Relaxed structures: In0.125Ga0.875As/Al0.4375Ga0.5625As on AlAs0.9375P0.0625(001)

Each layer is strained to the substrate's lattice, and an alloy is one quasirandom cell.

Bulk In0.125Ga0.875As, strained in its (001) plane (In0.125Ga0.875As), relaxed in r2SCAN+rVV10:
{"group": "C2", "cell": {"a": 11.306, "b": 11.306, "c": 11.509, "beta": 90.0}, "sites": [["As", "2a", 0, 0.2501, 0], ["As", "2a", 0, 0.7384, 0], ["As", "2b", 0, 0.2518, 0.5], ["As", "2b", 0, 0.7499, 0.5], ["As", "4c", 0.0011, 0.499, 0.2522], ["As", "4c", 0.0055, 0.0057, 0.2574], ["As", "4c", 0.244, 0.2451, 0.2594], ["As", "4c", 0.2446, 0.5059, 0.9923], ["As", "4c", 0.2492, 0.4992, 0.4981], ["As", "4c", 0.25, 0.2498, 0.7498], ["Ga", "4c", 0.1231, 0.3749, 0.8727], ["Ga", "4c", 0.1233, 0.375, 0.3772], ["Ga", "4c", 0.1247, 0.6228, 0.6226], ["Ga", "4c", 0.1249, 0.1273, 0.1279], ["Ga", "4c", 0.125, 0.127, 0.6229], ["Ga", "4c", 0.1253, 0.6227, 0.1268], ["Ga", "4c", 0.127, 0.8749, 0.3772], ["In", "4c", 0.1271, 0.8756, 0.8731]]}

Bulk Al0.4375Ga0.5625As, strained in its (001) plane (7 Al, 16 As and 9 Ga atoms), relaxed in r2SCAN+rVV10:
32
Lattice="7.9946 0 0 0 7.9946 0 0 0 11.3232" pbc="T T T"
Al 0 3.999 0.706
Ga 3.999 3.999 0.712
Al 0 7.993 0.706
Ga 3.999 7.993 0.712
As 1.997 0.001 2.125
As 5.998 0 2.126
As 1.998 3.997 2.123
As 5.997 3.997 2.124
Al 2.001 2.001 3.539
Ga 5.993 2 3.541
Ga 2.001 5.994 3.538
Ga 5.993 5.994 3.54
As 0.001 1.997 4.953
As 3.997 1.999 4.955
As 0 5.998 4.952
As 3.997 5.996 4.954
Al 7.994 0 6.368
Ga 3.999 3.999 6.367
Ga 7.993 3.999 6.365
Ga 3.999 7.994 6.368
As 1.998 0.001 7.784
As 5.997 0.001 7.785
As 2 3.997 7.784
As 5.995 3.996 7.786
Al 1.999 1.998 9.199
Al 5.995 1.997 9.203
Al 1.998 5.997 9.196
Ga 5.993 5.996 9.199
As 0.001 1.999 10.616
As 3.997 2 10.616
As 0 5.996 10.614
As 3.996 5.995 10.615

A superlattice of the two layers (10 Al, 48 As, 34 Ga and 4 In atoms), relaxed in r2SCAN:
96
Lattice="7.9946 0 0 0 7.9946 0 0 0 34.249" pbc="T T T"
Ga 0.022 4.023 0.711
Ga 3.977 4.017 0.728
In 0.024 7.983 0.717
Ga 3.971 7.976 0.731
As 6.001 4.096 2.09
As 1.996 4.002 2.187
As 5.905 7.898 2.175
As 2.086 0.005 2.274
In 5.987 2.021 3.628
Ga 2.013 5.983 3.646
Ga 5.982 5.978 3.637
Ga 2.017 2.021 3.652
As 0.088 2 5.135
As 4 5.981 5.076
As 7.993 5.995 5.055
As 3.916 2.009 5.156
Ga 0.016 4.014 6.51
Ga 3.987 4.012 6.512
Ga 0.015 7.979 6.51
Ga 3.985 7.977 6.513
As 5.997 0 7.921
As 2.014 4.011 7.922
As 5.986 3.998 7.901
As 2.001 7.982 7.942
Ga 2.015 2.013 9.332
Ga 5.982 2.012 9.332
Ga 2.015 5.984 9.332
Ga 5.981 5.983 9.33
As 0.003 2.086 10.709
As 0.012 5.912 10.688
As 3.998 1.995 10.787
As 3.984 5.998 10.767
Ga 0.023 4.013 12.193
Ga 3.986 4.01 12.195
In 0.024 7.984 12.215
Ga 3.981 7.98 12.207
As 6.001 4.083 13.57
As 2.007 3.996 13.655
As 5.901 7.903 13.669
As 2.099 0.005 13.754
Ga 2.03 2.023 15.128
In 5.988 2.023 15.127
Ga 2.02 5.974 15.117
Ga 5.974 5.967 15.113
As 7.993 5.989 16.517
As 0.105 2 16.617
As 3.997 5.965 16.562
As 3.914 2.017 16.656
Al 0.021 4.019 17.976
Ga 3.979 4.015 18.033
Al 0.02 7.969 17.967
Ga 3.98 7.967 17.988
As 1.984 4.017 19.431
As 6.01 3.999 19.388
As 1.992 7.97 19.414
As 6.002 7.989 19.373
Al 1.996 1.994 20.805
Ga 5.996 1.995 20.798
Ga 1.997 5.996 20.845
Ga 5.997 5.996 20.803
As 3.997 1.997 22.212
As 7.992 1.993 22.216
As 4.007 5.996 22.228
As 7.984 6 22.233
Ga 4.002 0.001 23.633
Al 7.989 0.002 23.633
Ga 4.001 3.995 23.633
Ga 7.989 3.995 23.63
As 1.994 0.001 25.039
As 5.998 0.003 25.045
As 1.997 3.996 25.046
As 5.995 3.992 25.051
Al 1.993 1.994 26.454
Al 5.996 1.993 26.46
Al 1.991 6 26.45
Ga 5.994 5.998 26.454
As 3.996 1.99 27.853
As 7.991 1.996 27.873
As 3.993 6.005 27.858
As 7.992 5.999 27.876
Ga 3.999 3.996 29.247
Ga 3.999 0.002 29.289
Al 7.988 0.002 29.292
Al 7.987 3.995 29.282
As 1.997 0.012 30.7
As 5.991 0.004 30.717
As 2.017 3.985 30.659
As 5.971 3.995 30.678
Al 2.02 2.018 32.109
Ga 5.966 2.018 32.123
Ga 2.017 5.978 32.063
Ga 5.964 5.979 32.109
As 0.017 5.911 33.437
As 0.003 2.097 33.475
As 3.965 5.996 33.534
As 3.986 2 33.576
